Relaxed structures from a DFT study of the gas-phase ligand exchange RhCp(CO)2 + AlCl3 → RhCl(CO)2 + AlCpCl2

They can include metastable forms and fragments. Learned potentials proposed many of the starting structures.

A free molecule (7 C, 5 H, 2 O and 1 Rh atoms, singlet), relaxed in ωB97X-D3(BJ):
15
pbc="F F F"
Rh -0.028 -0.243 -0.79
C -1.04 -0.269 1.263
H -1.979 -0.784 1.458
C -0.883 1.067 0.799
H -1.69 1.776 0.614
C 0.529 1.376 0.735
H 0.959 2.338 0.458
C 1.237 0.209 1.069
H 2.319 0.093 1.1
C 0.267 -0.83 1.339
H 0.506 -1.848 1.647
C 0.614 -1.721 -1.728
O 1.013 -2.635 -2.288
C -0.701 0.502 -2.362
O -1.122 0.971 -3.316

The reactants' complex (1 Al, 7 C, 3 Cl, 5 H, 2 O and 1 Rh atoms, singlet), relaxed in ωB97X-D3(BJ):
19
pbc="F F F"
Rh 0.107 0.162 -0.597
C -1.423 0.812 0.843
H -2.443 0.429 0.824
C -0.955 2.028 0.205
H -1.557 2.694 -0.412
C 0.414 2.159 0.483
H 1.076 2.947 0.125
C 0.811 1.026 1.299
H 1.81 0.838 1.692
C -0.349 0.254 1.595
H -0.394 -0.628 2.231
C 1.746 -0.206 -1.477
O 2.745 -0.379 -1.985
C -0.963 -0.462 -2.033
O -1.634 -0.792 -2.885
Al 0.231 -2.304 -0.068
Cl 1.787 -2.466 1.372
Cl -1.703 -2.799 0.664
Cl 0.694 -3.312 -1.878

An intermediate (1 Al, 7 C, 3 Cl, 5 H, 2 O and 1 Rh atoms, singlet), relaxed in ωB97X-D3(BJ):
19
pbc="F F F"
Rh 0.014 1.161 1.045
C 1.232 0.537 -0.958
H 1.971 1.332 -0.837
C 0.406 0.369 -2.127
H 0.278 1.112 -2.914
C -0.194 -0.866 -2.066
H -0.884 -1.284 -2.802
C 0.142 -1.506 -0.801
H 0.292 -2.592 -0.728
C 1.096 -0.603 -0.15
H 1.756 -0.918 0.661
C -0.894 2.188 2.341
O -1.462 2.785 3.119
C 1.638 1.489 1.873
O 2.645 1.673 2.37
Al -1.585 -1.373 0.253
Cl -1.228 -1.712 2.317
Cl -3.096 -2.555 -0.619
Cl -2.128 0.765 0.024
